Relaxed crystal structures

Hg2CdZnTe4 (I-42m), relaxed in r2SCAN+rVV10:
{"group": "I-42m", "cell": {"a": 6.419, "c": 12.767}, "sites": [["Cd", "2a", 0, 0, 0], ["Zn", "2b", 0, 0, 0.5], ["Hg", "4d", 0, 0.5, 0.25], ["Te", "8i", 0.2623, 0.2623, 0.1191]]}

HgZnSn2P4 (I-42m), relaxed in r2SCAN+rVV10:
{"group": "I-42m", "cell": {"a": 5.733, "c": 11.502}, "sites": [["Hg", "2a", 0, 0, 0], ["Zn", "2b", 0, 0, 0.5], ["Sn", "4d", 0, 0.5, 0.25], ["P", "8i", 0.2633, 0.2633, 0.1189]]}

Hg2CdZnSe4 (I-42m), relaxed in r2SCAN+rVV10:
{"group": "I-42m", "cell": {"a": 6.013, "c": 11.959}, "sites": [["Cd", "2a", 0, 0, 0], ["Zn", "2b", 0, 0, 0.5], ["Hg", "4d", 0, 0.5, 0.25], ["Se", "8i", 0.2639, 0.2639, 0.1172]]}

BaHg2ZnTe4 (I-42m), relaxed in r2SCAN+rVV10:
{"group": "I-42m", "cell": {"a": 7.771, "c": 8.579}, "sites": [["Ba", "2a", 0, 0, 0], ["Zn", "2b", 0, 0, 0.5], ["Hg", "4d", 0, 0.5, 0.25], ["Te", "8i", 0.2028, 0.2028, 0.3429]]}

Hg3ZnS4 (Pmn21), relaxed in r2SCAN+rVV10:
{"group": "Pmn2_1", "cell": {"a": 8.115, "b": 7.041, "c": 6.675}, "sites": [["Zn", "2a", 0, 0.8297, 0], ["Hg", "2a", 0, 0.1595, 0.5009], ["Hg", "4b", 0.2483, 0.3297, 1.0052], ["S", "2a", 0, 0.8272, 0.3483], ["S", "2a", 0, 0.1405, 0.8834], ["S", "4b", 0.2645, 0.3256, 0.3866]]}

Hg3ZnS4 (P3121), relaxed in r2SCAN+rVV10:
{"group": "P3_121", "cell": {"a": 8.042, "c": 9.286}, "sites": [["Zn", "3a", 0.8148, 0, "1/3"], ["Hg", "3a", 0.3207, 0, "1/3"], ["Hg", "6c", 0.3469, 0.5013, 0.3303], ["S", "3b", 0.2273, 0, "5/6"], ["S", "3b", 0.7568, 0, "5/6"], ["S", "6c", 0.2565, 0.4763, 0.8487]]}
